Relaxed structures: P63mc CdS(11-20) on P-3m1 CaMg2N2(10-11)

2 cells of CdS(11-20) on 4 of CaMg2N2(10-11), with [1-100] along [1-210]; the film is strained by +0.1% and −1.9% in the plane and +1.3% along its normal. The learned potential PET-MAD placed the film on the substrate, for up to three pairs of terminations. DFT then relaxed up to 6 Å on each side of the interface, with the rest of the substrate held and the rest of the film rigid, and the same atoms of each slab alone.

The interface (28 Ca, 36 Cd, 56 Mg, 56 N and 36 S atoms), relaxed in r2SCAN+rVV10:
212
Lattice="-7.0463 0 0 0 -13.536 0 0 0 50.4" pbc="T T F"
Mg -3.527 -11.191 6.896
Mg -0.004 -11.191 6.896
Mg -5.288 -4.423 6.896
Mg -1.765 -4.423 6.896
N -5.287 -10.236 7.432
N -1.764 -10.236 7.432
N -3.525 -3.468 7.432
N -0.002 -3.468 7.432
Ca -7.042 -8.189 7.535
Ca -3.519 -8.189 7.535
Ca -5.28 -1.421 7.535
Ca -1.757 -1.421 7.535
N -3.526 -13.154 7.867
N -0.003 -13.154 7.867
N -5.288 -6.386 7.867
N -1.764 -6.386 7.867
Mg -5.288 -12.214 8.526
Mg -1.765 -12.214 8.526
Mg -3.527 -5.446 8.526
Mg -0.004 -5.446 8.526
Mg -5.285 -9.741 9.481
Mg -1.762 -9.741 9.481
Mg -3.523 -2.973 9.481
Mg 0 -2.973 9.481
N -3.523 -8.79 10.147
N 0 -8.79 10.147
N -5.284 -2.022 10.147
N -1.761 -2.022 10.147
Ca -5.285 -6.901 10.349
Ca -1.762 -6.901 10.349
Ca -3.524 -0.133 10.349
Ca -0.001 -0.133 10.349
N -5.285 -11.75 10.561
N -1.762 -11.75 10.561
N -3.523 -4.982 10.561
N 0 -4.982 10.561
Mg -3.524 -10.79 11.18
Mg -0.001 -10.79 11.18
Mg -5.285 -4.022 11.18
Mg -1.762 -4.022 11.18
Mg -3.523 -8.36 12.227
Mg 0 -8.36 12.227
Mg -5.285 -1.592 12.227
Mg -1.762 -1.592 12.227
N -5.285 -7.403 12.883
N -1.762 -7.403 12.883
N -3.523 -0.635 12.883
N 0 -0.635 12.883
Ca -5.285 -12.27 13.062
Ca -1.762 -12.27 13.062
Ca -3.523 -5.502 13.062
Ca 0 -5.502 13.062
N -3.523 -10.368 13.241
N 0 -10.368 13.241
N -5.285 -3.6 13.241
N -1.762 -3.6 13.241
Mg -5.285 -9.412 13.897
Mg -1.762 -9.412 13.897
Mg -3.523 -2.644 13.897
Mg 0 -2.644 13.897
Mg -5.285 -6.985 14.95
Mg -1.762 -6.985 14.95
Mg -3.523 -0.217 14.95
Mg 0 -0.217 14.95
N -5.285 -12.796 15.606
N -1.762 -12.796 15.606
N -3.523 -6.028 15.606
N 0 -6.028 15.606
Ca -3.523 -10.894 15.785
Ca 0 -10.894 15.785
Ca -5.285 -4.127 15.785
Ca -1.762 -4.127 15.785
N -5.285 -8.993 15.965
N -1.762 -8.993 15.965
N -3.523 -2.225 15.965
N 0 -2.225 15.965
Mg -3.523 -8.036 16.621
Mg 0 -8.036 16.621
Mg -5.285 -1.268 16.621
Mg -1.762 -1.268 16.621
Mg -5.285 -12.377 17.674
Mg -1.762 -12.377 17.674
Mg -3.523 -5.609 17.674
Mg 0 -5.609 17.674
N -3.523 -11.42 18.33
N 0 -11.42 18.33
N -5.285 -4.652 18.33
N -1.762 -4.652 18.33
Ca -5.285 -9.519 18.509
Ca -1.762 -9.519 18.509
Ca -3.523 -2.751 18.509
Ca 0 -2.751 18.509
N -3.523 -7.617 18.688
N 0 -7.617 18.688
N -5.285 -0.85 18.688
N -1.762 -0.85 18.688
Mg -3.523 -13.429 19.344
Mg 0 -13.429 19.344
Mg -5.285 -6.661 19.344
Mg -1.762 -6.661 19.344
Mg -3.524 -10.988 20.408
Mg -0.02 -11.008 20.396
Mg -5.277 -4.225 20.409
Mg -1.755 -4.242 20.408
N -5.335 -10.027 21.044
N -1.75 -10.015 21.027
N -0.005 -3.246 20.986
N -3.481 -3.293 21.107
Ca -0.035 -8.137 21.163
Ca -5.214 -1.357 21.234
Ca -1.713 -1.363 21.186
Ca -3.584 -8.146 21.253
N -3.521 -13.021 21.402
N -0.009 -13.033 21.419
N -5.295 -6.259 21.412
N -1.759 -6.258 21.448
Mg -1.774 -12.09 22.082
Mg -5.29 -12.046 22.059
Mg -7.033 -5.307 22.066
Mg -3.542 -5.301 22.111
Mg -6.912 -2.867 23.036
Mg -1.84 -9.669 23.11
Mg -5.4 -9.616 23.151
Mg -3.398 -2.801 23.178
N -3.615 -8.602 23.617
N -5.196 -1.819 23.62
Ca -1.936 -6.939 24.001
N -6.78 -4.722 23.997
N -1.587 -1.98 23.952
Ca -6.898 -0.14 23.979
Ca -3.575 -13.457 24.064
N -5.316 -11.591 24.08
N -1.941 -11.566 24.056
N -0.118 -8.748 24.06
Ca -5.356 -6.738 24.083
N -3.459 -4.899 24.238
Mg -1.51 -4.122 24.736
Mg -0.108 -10.961 24.796
Mg -3.632 -10.498 24.766
Mg -5.203 -3.631 24.819
Cd -0.595 -8.543 26.3
Cd -1.433 -1.675 26.258
Cd -3.469 -5.266 26.604
S -0.426 -12.89 26.717
S -1.084 -6.065 26.68
S -3.708 -2.699 26.745
S -2.985 -9.52 26.939
Cd -2.55 -11.877 27.413
S -0.124 -2.61 28.488
S -6.763 -9.423 28.596
S -4.633 -6.056 28.675
Cd -7.01 -5.119 28.715
Cd -4.396 -8.576 28.776
Cd -4.76 -1.933 28.845
S -4.247 -12.952 28.857
Cd -6.511 -11.923 28.865
Cd -0.898 -8.59 30.708
Cd -1.04 -1.871 30.744
S -0.864 -12.845 30.773
S -1.006 -6.057 30.813
Cd -3.4 -5.247 30.763
S -3.433 -2.714 30.844
Cd -3.223 -11.945 30.946
S -3.291 -9.425 30.881
S -4.516 -12.806 32.899
Cd -6.908 -11.968 32.899
S -6.922 -9.424 32.901
Cd -4.545 -8.584 32.901
S -4.516 -6.038 32.899
Cd -6.908 -5.2 32.899
S -6.922 -2.656 32.901
Cd -4.545 -1.816 32.901
S -0.993 -12.806 35.001
Cd -3.385 -11.968 35
S -3.399 -9.424 35.002
Cd -1.021 -8.584 35.003
S -0.993 -6.038 35.001
Cd -3.385 -5.2 35
S -3.399 -2.656 35.002
Cd -1.021 -1.816 35.003
S -4.516 -12.806 37.102
Cd -6.908 -11.968 37.102
S -6.922 -9.424 37.104
Cd -4.545 -8.584 37.104
S -4.516 -6.038 37.102
Cd -6.908 -5.2 37.102
S -6.922 -2.656 37.104
Cd -4.545 -1.816 37.104
S -0.962 -12.779 39.234
Cd -3.348 -11.938 39.154
S -3.429 -9.395 39.228
Cd -1.043 -8.554 39.156
S -0.962 -6.011 39.234
Cd -3.348 -5.17 39.154
S -3.429 -2.627 39.228
Cd -1.043 -1.786 39.156
S -4.466 -12.781 41.267
S -6.972 -9.393 41.27
S -4.466 -6.013 41.267
S -6.972 -2.625 41.27
Cd -6.857 -11.957 41.377
Cd -4.576 -8.577 41.373
Cd -6.857 -5.189 41.377
Cd -4.576 -1.809 41.373
Cd -2.968 -11.617 42.908
Cd -1.424 -8.23 42.914
Cd -2.968 -4.849 42.908
Cd -1.424 -1.462 42.914
S -0.858 -12.705 43.528
S -3.533 -9.323 43.526
S -0.858 -5.937 43.528
S -3.533 -2.555 43.526

The strained slab of P63mc CdS(11-20) alone (36 Cd and 36 S atoms), relaxed in r2SCAN+rVV10:
72
Lattice="-7.0463 0 0 0 -13.536 0 0 0 30.24" pbc="T T F"
S -0.862 -12.72 6.593
S -3.538 -9.339 6.6
S -0.862 -5.952 6.594
S -3.538 -2.57 6.6
Cd -2.969 -11.633 7.214
Cd -1.432 -8.245 7.209
Cd -2.969 -4.864 7.214
Cd -1.432 -1.477 7.21
Cd -6.861 -11.974 8.745
Cd -6.861 -5.206 8.745
Cd -4.581 -8.594 8.752
Cd -4.582 -1.825 8.752
S -4.47 -12.797 8.854
S -6.976 -9.411 8.853
S -4.47 -6.03 8.854
S -6.976 -2.643 8.853
S -0.968 -12.794 10.891
S -3.432 -9.409 10.898
S -0.968 -6.026 10.89
S -3.432 -2.641 10.898
Cd -3.353 -11.953 10.967
Cd -1.046 -8.57 10.966
Cd -3.353 -5.185 10.967
Cd -1.047 -1.802 10.966
S -4.521 -12.82 13.018
Cd -6.913 -11.983 13.018
S -6.927 -9.438 13.02
Cd -4.55 -8.598 13.02
S -4.521 -6.052 13.018
Cd -6.913 -5.215 13.018
S -6.927 -2.67 13.02
Cd -4.55 -1.83 13.02
S -0.998 -12.82 15.12
Cd -3.39 -11.983 15.119
S -3.404 -9.438 15.121
Cd -1.026 -8.598 15.121
S -0.998 -6.052 15.12
Cd -3.39 -5.215 15.119
S -3.404 -2.67 15.121
Cd -1.026 -1.83 15.121
S -4.521 -12.82 17.221
Cd -6.913 -11.983 17.221
S -6.927 -9.438 17.223
Cd -4.55 -8.598 17.223
S -4.521 -6.052 17.221
Cd -6.913 -5.215 17.221
S -6.927 -2.67 17.223
Cd -4.55 -1.83 17.223
Cd -3.353 -11.953 19.273
S -3.434 -9.41 19.347
Cd -1.048 -8.569 19.275
Cd -3.353 -5.185 19.273
S -3.434 -2.642 19.347
Cd -1.048 -1.801 19.275
S -0.967 -12.793 19.353
S -0.967 -6.025 19.353
S -4.471 -12.795 21.386
S -6.977 -9.408 21.388
S -4.471 -6.027 21.386
S -6.977 -2.64 21.388
Cd -6.862 -11.971 21.496
Cd -4.581 -8.591 21.491
Cd -6.862 -5.203 21.496
Cd -4.581 -1.823 21.491
Cd -2.973 -11.632 23.027
Cd -1.429 -8.244 23.033
Cd -2.973 -4.864 23.027
Cd -1.429 -1.476 23.033
S -0.863 -12.719 23.647
S -3.538 -9.338 23.645
S -0.863 -5.951 23.647
S -3.538 -2.57 23.645
